Crystal record: Rb3TeO3F3 (R3)

This crystal was modelled from Cs3TeO3F3 (R3; itself a constructed crystal) by replacing Cs by Rb.

Our DFT code relaxed the cell in r2SCAN, with our DFT code's soft PAW datasets, plane waves to 500 eV, Gaussian smearing of 0.02 eV. That geometry also served for the hybrid HSE06 (our DFT code) and the hybrid HSE12s+SOC (our DFT code). A copy was also relaxed with PBEsol (our DFT code).

Computing times, on virtual CPUs of a shared AMD EPYC server
Method | k-points | One run
r2SCAN (our DFT code) | 5×5×5 | 53 s on 1 CPU
PBEsol (our DFT code) | 5×5×5 | 36 s on 1 CPU
r2SCAN+D4 (our DFT code) | 5×5×5 | 30 s on 1 CPU
MS0 (VASP) | 5×5×5 | not given
HSE06 (our DFT code) | 3×3×3 | 48 s on 1 CPU
HSE12s+SOC (our DFT code) | 3×3×3 | 3 min on 2 CPUs
HSE06+BSE (VASP) | 4×4×4 | not given
One run is the wall time to compute the 10-atom cell from scratch, at fixed geometry with those k-points, plus any analysis of its bands, orbitals and charges, which differs between methods. The time of a method with +BSE in its name includes its semilocal bands and screening, but not the run whose gap it borrows.

HSE12s is a refit of the screened hybrid HSE06, with more exact exchange of half the range.

Property | Method and value
Band gap (eV) | r2SCAN gives 3.51, HSE06 gives 4.67, PBEsol gives 2.72, HSE12s+SOC gives 5.05
Formation energy (eV/atom) | r2SCAN gives −2.136, PBEsol gives −1.992
Volume per atom (Å³) | r2SCAN gives 19.05, PBEsol gives 19.01
Mean static permittivity | r2SCAN gives 7.0, PBEsol gives 7.8
Bulk modulus (GPa) | PBEsol gives 32
Harmonic-mean electron mass (m_e) | r2SCAN gives 0.674, PBEsol gives 0.679

In r2SCAN the gap is direct; the valence edge is mainly O p. Excitons were added by the Bethe-Salpeter equation (HSE06+BSE, in VASP), on r2SCAN bands moved rigidly to the gap of HSE06. In tests, such excitons' binding energies lay 10 to 90% above those of published calculations. The ions are held still. In a polar crystal their screening weakens the real binding, at times severalfold if it is well under 1 eV. HSE06's gap is often 1 to 3 eV too narrow in a wide-gap crystal, and about 1 eV in a thin film, which puts the excitons too low by as much, and an index up to 15% too high. In HSE06+BSE, the lowest direct exciton's binding energy is 2.76 eV and the lowest bright exciton's energy is 2.87 eV. The binding energy counts from the smallest direct gap, and that exciton is dark or weak.

At 0 K, r2SCAN finds no imaginary vibration at the zone centre, though the machine-learned potential SevenNet-l3i5 finds a vibration that is very soft or unstable.

The crystal is trigonal (R3). Its primitive cell in POSCAR format:
Rb3TeO3F3
1.0
3.2546 1.879 5.192
-3.2546 1.879 5.192
0 -3.7581 5.192
O F Te Rb
3 3 1 3
Direct
0.5226 0.8934 0.009
0.009 0.5226 0.8934
0.8934 0.009 0.5226
0.4892 0.9192 0.5945
0.5945 0.4892 0.9192
0.9192 0.5945 0.4892
0.7576 0.7576 0.7576
0.0039 0.0039 0.0039
0.2443 0.2443 0.2443
0.5008 0.5008 0.5008

Rb has 3 F at 2.75 to 2.98 and 3 O at 2.70 to 3.06 Å; Te has 3 F at 2.02 and 3 O at 1.83 Å.